Relaxed surfaces of Ag2CuAsO4 (P1)

Miller indices refer to the conventional cell with roughly a = 5.1 Å, b = 5.1 Å, c = 5.4 Å, alpha = 63.6°, beta = 65.1°, gamma = 85.8°. A slab's termination, or an adsorbate's site, needn't be the most stable one. Unless it was free, the lattice is the bulk crystal's, which may come from another functional.

A (1-10) slab (24 Ag, 12 As, 12 Cu and 48 O atoms), relaxed in r2SCAN with the first 36 atoms held:
96
Lattice="5.2928 0 0 -2.4887 17.9512 0 0 0 27.4345" pbc="T T F"
O -0.088 5.604 11.876
O 0.847 11.587 11.876
O 1.782 17.571 11.876
Ag 0.391 3.259 12.016
Ag 1.326 9.243 12.016
Ag 2.26 15.227 12.016
As 3.532 5.841 12.061
As -0.826 11.825 12.061
As 0.108 17.808 12.061
O 2.203 1.459 12.43
O 3.138 7.443 12.43
O -1.22 13.427 12.43
Cu 2.856 3.048 13.243
Cu 3.791 9.032 13.243
Cu -0.568 15.015 13.243
O 2.988 4.94 13.427
O -1.37 10.924 13.427
O -0.436 16.907 13.427
Ag 5.179 0.024 14.007
Ag 0.821 6.008 14.007
Ag 1.756 11.992 14.007
O 4.825 2.38 14.065
O 0.467 8.364 14.065
O 1.402 14.348 14.065
O 2.029 2.62 15.28
O 2.964 8.603 15.28
O -1.395 14.587 15.28
Ag 2.507 0.275 15.42
Ag 3.442 6.259 15.42
Ag -0.916 12.243 15.42
As 0.355 2.857 15.465
As 1.29 8.841 15.465
As 2.225 14.824 15.465
O -0.038 4.459 15.833
O 0.896 10.443 15.833
O 1.831 16.427 15.833
O 1.388 7.695 7.018
O 0.004 3.765 7.335
Ag 0.717 5.751 7.273
O 1.097 1.124 7.425
O 0.849 13.433 7.452
Ag 1.713 11.551 7.809
Ag 2.643 17.457 7.772
O 2.823 9.869 8.076
O 0.976 16.155 8.093
As 0.924 2.645 8.166
O -1.997 14.689 8.223
Ag 3.401 5.233 8.329
As 2.263 8.292 8.309
O 2.519 3.147 8.434
As 1.622 14.628 8.389
Ag -0.989 12.552 8.636
O 3.647 7.396 8.702
Ag 2.904 0.537 8.897
O 0.229 2.382 9.739
O 1.291 8.339 9.757
O 1.244 14.189 10.042
Ag -0.934 15.109 10.275
Cu 2.184 12.589 10.424
Ag -1.073 8.872 10.49
Cu 5.016 0.831 10.608
Ag 3.151 2.976 10.614
O 2.634 5.326 10.744
Cu 0.782 6.829 10.705
O 3.619 11.34 10.661
O -0.76 17.413 10.669
Cu 4.978 0.07 16.682
Cu 0.619 6.057 16.688
Cu 1.549 12.04 16.681
O -0.183 1.971 16.832
O 0.753 7.959 16.838
O 1.684 13.942 16.833
Ag 3.003 3.125 17.3
Ag 3.935 9.094 17.303
Ag -0.43 15.058 17.309
O 2.588 5.447 17.507
O 3.517 11.43 17.5
O -0.836 17.4 17.493
O -0.193 5.677 18.628
O 0.731 11.68 18.629
O 1.673 17.646 18.618
Ag 0.355 3.457 18.736
Ag 1.295 9.46 18.72
Ag 2.218 15.419 18.735
As 0.016 17.732 18.945
As 3.443 5.768 18.96
As -0.926 11.757 18.954
O 1.986 1.262 19.589
O 2.931 7.242 19.62
O -1.449 13.235 19.607
Cu 2.688 2.892 19.801
Cu 3.616 8.881 19.806
Cu -0.743 14.864 19.81
O -1.279 10.59 20.147
O -0.334 16.571 20.145
O 3.093 4.596 20.151
